Relaxed surfaces of KTa3N12Si6 (P-62m)

Miller indices refer to the conventional cell with roughly a = 5.2 Å, c = 11.6 Å. A slab's termination, or an adsorbate's site, needn't be the most stable one. Unless it was free, the lattice is the bulk crystal's, which may come from another functional.

A (0001) slab (2 K, 24 N, 12 Si and 6 Ta atoms), relaxed in r2SCAN:
44
Lattice="5.1042 0 0 0 8.8407 0 0 0 27.5845" pbc="T T F"
K 5.09 0 8.025
N 3.408 0 10.272
N 0.844 1.459 10.265
N 3.407 2.939 10.275
N 0.855 4.42 10.269
N 3.407 5.902 10.275
N 0.844 7.382 10.265
Si 1.704 2.954 10.807
Si 4.259 4.42 10.803
Si 1.704 5.887 10.807
Si 1.707 0 10.856
Si 4.248 1.489 10.855
Si 4.248 7.352 10.855
N 1.702 0 12.542
N 4.255 1.464 12.541
N 1.7 2.936 12.511
N 4.256 4.42 12.51
N 1.7 5.905 12.511
N 4.255 7.377 12.541
Ta 0.001 0 13.819
Ta 2.552 1.473 13.801
Ta 0 2.947 13.783
Ta 2.553 4.42 13.766
Ta 0 5.894 13.783
Ta 2.552 7.367 13.801
N 1.703 2.957 15.043
N 4.254 4.42 15.042
N 1.703 5.884 15.043
N 1.704 0 15.075
N 4.252 1.484 15.074
N 4.252 7.356 15.074
Si 1.696 2.932 16.73
Si 4.259 4.42 16.728
Si 1.696 5.909 16.73
Si 1.707 0 16.781
Si 4.256 1.467 16.778
Si 4.256 7.374 16.778
N 3.407 0 17.316
N 0.855 1.481 17.309
N 3.396 2.962 17.319
N 0.856 4.42 17.312
N 3.396 5.879 17.319
N 0.855 7.359 17.309
K 2.537 4.42 19.56

A (10-11) slab (3 K, 36 N, 18 Si and 9 Ta atoms), relaxed in r2SCAN with the first 26 atoms held:
66
Lattice="5.1042 0 0 2.5521 12.8113 0 0 0 29.0633" pbc="T T F"
Si 1.698 6.474 12.135
N 4.255 10.95 12.205
N 1.701 8.063 12.715
Si 4.26 12.538 12.789
N 3.409 0.261 12.985
Ta 5.104 9.252 13.151
N 5.952 5.431 13.322
Si 4.25 5.969 13.509
N 6.805 10.441 13.59
K 5.104 2.593 13.843
N 4.253 7.555 14.096
Si 6.803 12.028 14.177
N 3.4 12.565 14.363
Ta 2.552 8.744 14.534
N 3.409 4.925 14.7
Si 1.707 5.459 14.896
N 4.253 9.934 14.97
N 1.703 7.046 15.48
Si 4.25 11.523 15.55
N 5.952 12.053 15.757
Ta 5.104 8.236 15.917
N 5.952 4.418 16.078
Si 4.25 4.949 16.284
N 6.807 9.425 16.354
N 4.253 6.538 16.864
Si 6.812 11.013 16.938
N 5.867 7.206 7.931
Si 4.422 7.872 8.285
N 4.066 9.491 8.327
Ta 2.744 10.745 8.994
N 3.353 6.91 9.288
Si 1.652 7.431 9.332
N 4.074 12.168 9.254
K 3.861 3.988 9.689
N 6.723 9.13 9.811
Si 1.883 0.612 10.263
Ta 5.042 10.305 10.3
N 3.337 1.385 10.406
N 5.931 6.463 10.628
N 6.726 11.515 10.659
Si 4.248 6.987 10.823
N 4.226 8.621 11.312
Si 4.219 0.292 11.372
N 0.813 0.748 11.645
Ta 2.517 9.799 11.701
N 3.397 5.946 11.96
N 3.403 11.537 17.099
N 3.369 3.936 17.439
Ta 2.521 7.689 17.376
Si 1.67 4.388 17.685
N 4.224 8.872 17.754
Si 4.245 10.512 18.262
K 2.247 1.013 18.378
N 1.624 5.982 18.4
N 5.934 11.021 18.438
N 0.79 3.313 18.658
Si 4.452 4.091 18.811
Ta 5.04 7.189 18.769
N 6.723 8.358 19.252
Si 6.762 10.065 19.746
N 4.087 5.348 19.813
N 3.357 10.561 19.782
Ta 2.739 6.75 20.082
N 4.067 7.996 20.731
Si 4.425 9.619 20.787
N 5.878 10.25 21.148

A (10-12) slab (3 K, 36 N, 18 Si and 9 Ta atoms), relaxed in r2SCAN with the first 31 atoms held:
66
Lattice="5.1042 0 0 0 14.9247 0 0 0 29.2407" pbc="T T F"
Ta 2.552 7.069 12.248
K 0 14.532 12.248
N 0.848 2.478 12.537
N 1.701 5.175 12.686
Si 1.698 10.329 12.809
Si 4.25 2.943 12.866
N 4.255 8.09 12.999
N 3.4 10.781 13.155
Ta 0 6.197 13.435
N 3.409 1.609 13.72
N 4.253 4.304 13.871
Si 4.26 9.453 14.001
Si 1.707 2.067 14.057
N 1.701 7.217 14.187
N 0.857 9.912 14.338
Ta 2.552 5.324 14.623
N 0.848 0.739 14.903
N 1.703 3.43 15.059
Si 4.25 1.192 15.249
Si 1.698 8.577 15.192
N 4.253 6.345 15.372
N 3.4 9.042 15.521
Ta 0 4.451 15.81
K 2.552 11.913 15.81
N 3.4 14.785 16.099
N 4.253 2.557 16.247
Si 1.698 0.325 16.427
Si 4.25 7.711 16.371
N 1.703 5.472 16.56
N 0.848 8.163 16.717
Ta 2.552 3.578 16.997
K 5.072 3.082 7.848
N 0.765 5.613 7.866
Si 4.441 6.242 8.404
N 4.093 7.785 8.838
N 3.378 5 9.059
Si 1.682 5.505 9.293
Ta 2.763 8.776 9.885
N 0.843 4.192 10.234
N 1.648 6.982 10.194
N 4.101 10.063 10.487
Si 4.253 4.637 10.585
Ta 5.069 7.975 10.993
N 3.394 3.332 11.377
N 4.253 6.073 11.486
Si 1.699 3.788 11.714
N 1.657 9.014 11.684
Si 4.476 10.983 11.806
N 0.831 11.666 12.149
N 0.837 13.93 17.069
N 1.655 1.653 17.535
Si 4.5 14.614 17.455
Si 1.698 6.876 17.564
N 4.236 4.574 17.751
N 3.393 7.286 17.829
Ta 5.051 2.685 18.25
N 4.12 0.653 18.735
Si 4.254 6.047 18.711
N 1.643 3.66 19.014
N 0.843 6.411 18.989
Ta 2.739 1.908 19.383
Si 1.67 5.174 19.985
N 3.367 5.612 20.161
N 4.09 2.905 20.321
Si 4.439 4.448 20.857
N 0.801 4.898 21.379

A (11-23) slab (5 K, 60 N, 30 Si and 15 Ta atoms), relaxed in r2SCAN with the first 54 atoms held:
110
Lattice="8.8407 0 0 4.4204 14.2551 0 0 0 28.3801" pbc="T T F"
N 4.42 6.789 11.868
N 7.366 6.79 11.867
N 10.315 6.79 11.867
Si 5.899 11.726 11.981
Si 8.841 11.722 11.989
Si 11.782 11.726 11.981
N 1.468 3.971 12.086
N 4.42 3.966 12.094
N 7.373 3.971 12.086
K 4.42 0.959 12.189
Si 2.942 3.994 13.109
Si 5.899 3.994 13.109
Si 8.841 3.989 13.117
N 4.42 8.926 13.229
N 7.366 8.928 13.228
N 10.315 8.928 13.228
Ta 2.947 7.402 13.265
Ta 5.894 7.402 13.265
Ta 8.841 7.402 13.265
N 5.888 11.293 13.722
N 8.841 11.288 13.73
N 11.793 11.293 13.722
N 2.946 5.419 14.019
N 5.895 5.419 14.019
N 8.841 5.418 14.021
Si 4.42 10.351 14.142
Si 7.362 10.356 14.134
Si 10.319 10.356 14.134
N 2.952 2.6 14.238
N 5.888 2.6 14.238
N 8.841 2.595 14.246
K 4.42 13.844 14.342
Si 1.479 2.623 15.262
Si 4.42 2.618 15.269
Si 7.362 2.623 15.262
Ta 4.42 6.031 15.418
Ta 7.367 6.031 15.418
Ta 10.314 6.031 15.418
N 2.946 7.557 15.38
N 5.895 7.557 15.38
N 8.841 7.556 15.382
N 4.42 9.917 15.883
N 7.373 9.922 15.875
N 10.309 9.922 15.875
N 1.475 4.049 16.172
N 4.42 4.047 16.174
N 7.366 4.049 16.172
Si 2.942 8.985 16.287
Si 5.899 8.985 16.287
Si 8.841 8.98 16.295
N 1.468 1.229 16.391
N 4.42 1.224 16.399
N 7.373 1.229 16.391
K 8.841 12.473 16.494
K 4.42 6.703 5.524
N 4.42 6.418 7.937
N 7.351 6.461 7.886
N 10.33 6.461 7.886
Si 2.947 6.55 8.737
Si 5.894 6.55 8.737
Si 8.841 6.568 8.688
N 2.946 8.052 9.681
N 5.895 8.052 9.681
N 8.841 8.055 9.668
N 2.944 5.275 10.033
N 5.897 5.275 10.033
N 8.841 5.288 10.008
K 8.841 0.277 10.185
Ta 4.42 8.831 10.828
Ta 7.368 8.821 10.835
Ta 10.314 8.821 10.835
Si 4.42 5.299 10.919
Si 7.373 5.3 10.914
Si 10.308 5.3 10.914
N 5.9 10.211 11.09
N 8.841 10.204 11.107
N 11.782 10.211 11.09
N 4.42 12.544 11.749
N 7.37 12.556 11.726
N 10.312 12.556 11.726
Si 8.841 1.467 17.221
Si 2.988 0.958 17.463
Si 5.853 0.958 17.463
N 4.42 6.112 17.525
N 7.357 6.109 17.556
N 10.324 6.109 17.556
Ta 2.948 4.583 17.653
Ta 5.893 4.583 17.653
Ta 8.841 4.568 17.657
N 2.946 8.482 17.968
N 5.895 8.482 17.968
N 8.841 8.475 17.984
Si 4.42 7.621 18.385
Si 7.348 7.627 18.399
Si 10.334 7.627 18.399
N 2.935 2.444 18.508
N 5.906 2.444 18.508
N 8.841 2.351 18.636
Ta 1.538 3.26 19.726
Ta 4.42 3.257 19.692
Ta 7.303 3.26 19.726
N 2.949 4.695 19.956
N 5.892 4.695 19.956
N 4.42 7.167 20.041
N 8.841 4.643 20.083
N 7.356 7.121 20.102
N 10.325 7.121 20.102
Si 8.841 6.308 20.265
Si 3.02 6.325 20.723
Si 5.82 6.325 20.723

A (11-22) slab (5 K, 60 N, 30 Si and 15 Ta atoms), relaxed in r2SCAN with the first 41 atoms held:
110
Lattice="8.8407 0 0 0 13.063 0 0 0 28.2828" pbc="T T F"
N 1.468 5.496 12.478
N 4.42 5.492 12.487
N 7.373 5.496 12.478
N 1.475 10.573 12.788
N 4.42 10.572 12.79
N 7.366 10.573 12.788
N 0 12.984 12.895
N 2.952 12.987 12.886
N 5.888 12.987 12.886
K 4.42 2.543 13.077
Ta 0 9.074 13.077
Ta 2.947 9.074 13.077
Ta 5.894 9.074 13.077
Si 1.479 12.131 13.447
Si 7.362 12.131 13.447
Si 0 5.684 13.492
Si 2.942 5.687 13.484
Si 5.899 5.687 13.484
Si 4.42 12.128 13.455
N 0 7.243 14.149
N 2.946 7.243 14.147
N 5.895 7.243 14.147
N 0 4.495 14.836
N 2.952 4.499 14.828
N 5.888 4.499 14.828
N 0 9.575 15.139
N 2.946 9.576 15.137
N 5.895 9.576 15.137
N 1.468 11.99 15.235
N 4.42 11.987 15.244
N 7.373 11.99 15.235
K 0 1.545 15.426
Ta 1.473 8.077 15.426
Ta 4.42 8.077 15.426
Ta 7.367 8.077 15.426
Si 1.479 4.69 15.833
Si 4.42 4.687 15.842
Si 7.362 4.69 15.833
Si 0 11.13 15.804
Si 2.942 11.134 15.796
Si 5.899 11.134 15.796
N 1.481 7.33 8.04
N 7.359 7.33 8.04
K 4.42 4.618 8.145
N 4.42 7.273 8.052
Si 0 7.594 8.785
Si 2.956 7.627 8.786
Si 5.885 7.627 8.786
N 0 9.214 9.505
N 2.946 9.237 9.496
N 5.895 9.237 9.496
K 0 3.323 10.342
N 0 6.488 10.264
N 2.951 6.502 10.265
N 5.89 6.502 10.265
Ta 1.474 10.216 10.483
Ta 7.367 10.216 10.483
Ta 4.42 10.251 10.479
N 0 11.61 10.471
N 2.945 11.629 10.461
N 5.895 11.629 10.461
N 1.46 0.979 10.746
N 7.38 0.979 10.746
N 4.42 0.995 10.769
Si 0 0.192 11.105
Si 2.945 0.226 11.08
Si 5.896 0.226 11.08
Si 1.476 6.679 11.141
Si 7.365 6.679 11.141
Si 4.42 6.681 11.152
N 1.473 8.32 11.816
N 4.42 8.318 11.825
N 7.368 8.32 11.816
N 1.469 6.257 16.555
N 4.42 6.255 16.555
N 7.372 6.257 16.555
N 1.459 3.551 17.139
N 7.381 3.551 17.139
N 4.42 3.554 17.157
N 1.476 8.523 17.515
N 4.42 8.509 17.509
N 7.365 8.523 17.515
N 0 10.928 17.549
N 2.956 10.937 17.555
N 5.885 10.937 17.555
Ta 0 7.033 17.883
Ta 2.946 7.034 17.877
Ta 5.895 7.034 17.877
Si 0 3.574 18.15
Si 1.472 10.147 18.124
Si 4.42 10.111 18.12
Si 7.368 10.147 18.124
Si 2.944 3.439 18.213
Si 5.897 3.439 18.213
K 4.42 0.387 18.384
N 0 5.042 19.119
N 2.938 5.044 19.094
N 5.903 5.044 19.094
N 4.42 9.961 19.847
N 1.474 9.952 19.851
N 7.366 9.952 19.851
Ta 1.488 6.08 20.099
Ta 4.42 6.062 20.081
Ta 7.352 6.08 20.099
N 0 7.514 20.177
N 2.95 7.512 20.154
N 5.891 7.512 20.154
Si 0 9.25 20.54
Si 2.952 9.255 20.609
Si 5.889 9.255 20.609
